Relaxed surfaces of FNaSLi2 (I4/mcm)

Miller indices refer to the conventional cell with roughly a = 5.5 Å, c = 8.8 Å. A slab's termination, or an adsorbate's site, needn't be the most stable one. Unless it was free, the lattice is the bulk crystal's, which may come from another functional.

A (103) slab (20 F, 40 Li, 20 Na and 20 S atoms), relaxed in r2SCAN+rVV10 with the first 32 atoms held:
100
Lattice="9.8472 0 0 3.2083 10.774 0 0 0 27.4488" pbc="T T F"
F 6.861 0.889 11.83
F 8.465 6.276 11.83
Li 7.071 4.842 12.297
Li 8.675 10.229 12.297
Na 1.136 2.594 12.462
S 1.938 5.288 12.462
Na 2.74 7.981 12.462
S 3.542 10.675 12.462
Li 5.64 2.336 12.626
Li 7.244 7.723 12.626
F 5.257 4.299 13.093
F 6.861 9.686 13.093
Li 3.27 0.875 13.56
Li 4.874 6.262 13.56
Na 7.774 0.617 13.724
S 8.577 3.311 13.724
Na 9.379 6.004 13.724
S 10.181 8.698 13.724
Li 3.444 3.756 13.889
Li 5.048 9.143 13.889
F 2.049 2.322 14.356
F 3.653 7.709 14.356
Li 0.654 0.889 14.822
Li 2.258 6.276 14.822
S 5.368 1.334 14.987
Na 6.17 4.027 14.987
S 6.972 6.721 14.987
Na 7.774 9.414 14.987
Li 10.675 3.769 15.152
Li 12.279 9.156 15.152
F 8.688 0.345 15.619
F 10.292 5.732 15.619
Na 3.674 10.436 7.41
Li 5.897 0.373 7.681
S 3.742 7.835 7.661
Li 6.162 8.198 7.769
F 4.826 1.85 7.972
F 6.642 6.472 8.034
Li 2.51 5.887 8.062
Li 7.831 5.2 8.242
Na 9.401 2.807 8.442
Na 10.636 8.485 8.462
F 1.551 1.176 8.6
S 8.158 0.418 8.728
Li 4.898 3.453 8.726
S 10.118 5.615 8.834
Li 3.362 1.037 8.859
Li 5.041 6.226 8.946
S 7.795 9.592 8.947
F 3.649 4.76 9.017
Na 5.906 1.298 9.947
Na 7.661 7.083 9.929
Li 3.432 8.195 9.921
S 6.913 3.909 10.034
Li 0.568 1.047 10.155
Li 1.844 4.127 10.189
F 9.992 2.853 10.564
F 11.527 8.329 10.554
Li 9.174 4.625 10.865
Na 5.898 9.97 11.046
Li 11.37 10.167 11.018
Na 4.324 4.67 11.182
Li 10.474 6.899 11.193
S 3.607 1.9 11.289
S 5.247 7.282 11.307
Li 8.249 2.234 11.387
Li 8.151 2.225 16.018
Li 9.153 7.438 15.952
S 5.285 10.17 16.127
Na 3.026 1.93 16.249
S 3.688 4.812 16.165
Na 4.669 7.483 16.446
Li 9.958 10.509 16.444
Li 8.837 4.765 16.62
F 8.825 9.042 16.865
F 7.069 3.679 16.962
Li 5.605 2.233 17.325
Li 6.478 5.54 17.338
S 10.393 2.929 17.427
Na 9.713 0.275 17.504
Na 11.287 5.971 17.509
Li 7.132 9.475 17.513
Li 2.876 3.639 18.129
S 2.492 8.31 18.215
F 3.761 2.025 18.431
F 5.446 6.481 18.561
S 7.107 0.778 18.674
Li 2.314 0.701 18.829
S 8.723 5.924 18.757
Na 8.068 3.223 18.919
Li 3.674 6.251 18.859
Na 9.547 8.632 18.955
Li 4.555 9.157 19.179
F 2.444 4.939 19.327
Li 10.538 4.507 19.37
F 0.703 0.085 19.538
Li 6.861 7.148 19.493
Li 12.046 10.269 19.66
S 6.807 9.448 19.786
Na 4.907 0.912 20.054

A (101) slab (12 F, 24 Li, 12 Na and 12 S atoms), relaxed in r2SCAN+rVV10 with the first 22 atoms held:
60
Lattice="5.6208 0 0 0 10.1753 0 0 0 28.8761" pbc="T T F"
F 0 0.43 12.095
F 2.81 5.518 12.095
Li 4.583 4.944 12.961
Li 1.772 10.032 12.961
Na 0 2.198 13.267
S 2.81 2.198 13.267
S 0 7.286 13.267
Na 2.81 7.286 13.267
Li 1.772 4.539 13.573
Li 4.583 9.627 13.573
F 0 3.965 14.438
F 2.81 9.053 14.438
Li 3.849 3.392 15.304
Li 1.038 8.48 15.304
S 0 0.645 15.609
Na 2.81 0.645 15.609
Na 0 5.733 15.609
S 2.81 5.733 15.609
Li 1.038 2.987 15.915
Li 3.849 8.074 15.915
F 2.81 2.413 16.781
F 0 7.501 16.781
F 0.465 3.447 7.532
Li 2.15 3.814 7.919
Na 2.721 0.501 8.115
Na 5.405 5.354 8.241
Li 5.054 2.429 8.591
S 5.548 10.109 8.576
S 2.658 6.077 8.676
F 3.15 2.536 8.763
Li 1.292 8.051 9.048
Li 4.072 8.088 9.014
F 5.466 7.029 9.831
Li 1.002 0.845 10.528
Li 4.072 5.973 10.645
Na 2.715 3.598 10.742
S 5.533 3.84 10.901
Li 1.211 5.98 10.906
S 2.703 9.239 10.874
Na 5.45 8.728 11.112
Li 3.973 1.058 11.349
Li 1.648 6.873 17.527
Na 0.17 9.378 17.764
Li 4.41 1.951 17.97
S 0.088 4.091 17.975
S 2.918 8.867 18.002
Na 2.906 4.333 18.134
Li 1.549 1.958 18.231
Li 4.619 7.086 18.348
F 0.155 0.902 19.045
Li 4.329 10.055 19.828
Li 1.549 10.018 19.862
F 2.471 5.395 20.113
S 2.963 1.854 20.2
Li 0.567 5.502 20.285
S 0.073 7.997 20.3
Na 0.215 2.577 20.635
Na 2.9 7.43 20.761
Li 3.471 4.117 20.957
F 5.156 4.484 21.344

A (112) slab (8 F, 16 Li, 8 Na and 8 S atoms), relaxed in r2SCAN+rVV10 with the first 16 atoms held:
40
Lattice="5.8122 0 0 0 7.949 0 0 0 26.4201" pbc="T T F"
Li 0.731 1.987 11.381
F 0.377 0 11.76
S 3.283 1.987 11.76
F 0.377 3.974 11.76
S 3.283 5.962 11.76
Li 0.022 5.962 12.139
Na 1.924 0 13.21
Li 4.83 0.519 13.21
Li 4.83 3.456 13.21
Na 1.924 3.974 13.21
Li 3.826 5.962 14.281
F 3.471 0 14.66
S 0.565 1.987 14.66
F 3.471 3.974 14.66
S 0.565 5.962 14.66
Li 3.116 1.987 15.039
Na 1.068 0.025 7.578
Li 5.006 3.957 8.013
F 3.214 4.067 8.725
S 0.354 2.151 8.949
S 0.118 5.942 8.884
F 2.853 7.873 8.925
Li 3.449 5.996 9.019
Li 2.763 1.905 9.255
Li 1.504 4.21 9.773
Na 4.642 0.105 10.226
Li 1.696 7.365 10.408
Na 4.494 3.95 10.494
Na 5.166 0.024 15.926
Li 2.152 4.559 16.012
Na 5.018 3.87 16.194
Li 2.344 7.713 16.647
Li 1.085 2.07 17.165
Li 0.398 5.927 17.401
S 3.494 1.823 17.471
F 0.995 4.05 17.495
S 3.729 5.982 17.536
F 0.634 7.857 17.695
Li 4.654 0.018 18.407
Na 2.78 3.95 18.842

A (103) slab (20 F, 40 Li, 20 Na and 20 S atoms), relaxed in r2SCAN+rVV10 with the first 38 atoms held:
100
Lattice="5.6208 0 0 0 18.8754 0 0 0 27.4488" pbc="T T F"
Li 1.772 0.978 11.665
Li 4.583 10.416 11.665
S 0 5.369 11.83
Na 2.81 5.369 11.83
Na 0 14.807 11.83
S 2.81 14.807 11.83
Li 4.583 0.323 11.995
Li 1.772 9.76 11.995
F 0 8.833 12.462
F 2.81 18.27 12.462
Li 3.849 7.905 12.928
Li 1.038 17.343 12.928
Na 0 2.859 13.093
S 2.81 2.859 13.093
S 0 12.296 13.093
Na 2.81 12.296 13.093
Li 1.038 7.25 13.258
Li 3.849 16.687 13.258
F 2.81 6.322 13.724
F 0 15.76 13.724
Li 4.583 5.395 14.191
Li 1.772 14.832 14.191
S 0 0.348 14.356
Na 2.81 0.348 14.356
Na 0 9.786 14.356
S 2.81 9.786 14.356
Li 1.772 4.739 14.521
Li 4.583 14.177 14.521
F 0 3.811 14.987
F 2.81 13.249 14.987
Li 3.849 2.884 15.454
Li 1.038 12.322 15.454
S 0 7.275 15.619
Na 2.81 7.275 15.619
Na 0 16.713 15.619
S 2.81 16.713 15.619
Li 1.038 2.228 15.784
Li 3.849 11.666 15.784
F 4.446 16.914 7.45
Li 3.308 15.496 7.481
Na 2.783 3.162 7.827
Na 0.174 12.677 7.877
S 3.004 13.293 8.038
Li 3.087 17.979 8.011
S 5.558 3.709 8.315
F 1.983 16.44 8.379
F 0.185 7.051 8.589
Li 4.503 8.32 8.623
Li 0.193 16.793 8.604
Li 1.386 8.399 8.668
Na 0.019 0.95 9.105
Na 2.958 10.832 9.069
Li 1.253 5.522 9.161
S 0.107 10.266 9.257
S 2.811 0.983 9.395
Li 4.353 5.334 9.534
Li 1.765 14.718 9.574
F 2.726 4.43 9.827
F 0.234 13.687 9.913
Li 4.031 13.486 10.185
S 2.921 7.837 10.336
Li 1.151 3.288 10.383
Li 4.044 2.823 10.497
Na 2.792 17.241 10.535
Na 0.091 7.716 10.697
S 5.591 17.426 10.791
Li 1.1 12.283 10.877
F 0.042 1.893 11.165
F 2.757 11.172 11.206
F 2.864 1.473 16.243
F 5.579 10.751 16.284
Li 4.521 0.361 16.572
S 0.03 14.094 16.658
Na 5.53 4.928 16.751
Na 2.829 14.279 16.914
Li 1.577 9.822 16.951
S 2.7 4.807 17.113
Li 4.47 9.356 17.066
Li 1.589 18.033 17.264
F 5.387 17.832 17.536
F 2.895 8.215 17.621
Li 1.268 7.31 17.915
Li 3.856 16.801 17.875
S 2.809 11.661 18.054
S 5.514 2.378 18.192
Li 4.368 7.122 18.288
Na 5.602 11.694 18.344
Na 2.663 1.812 18.38
Li 4.235 4.245 18.781
Li 1.118 4.324 18.825
Li 5.427 14.727 18.845
F 5.436 5.593 18.86
S 0.063 8.935 19.134
F 3.638 15.08 19.07
Li 2.534 13.541 19.438
S 2.617 18.227 19.411
Na 2.838 9.482 19.622
Na 5.447 18.843 19.572
F 1.175 14.606 19.999
Li 2.313 16.024 19.968
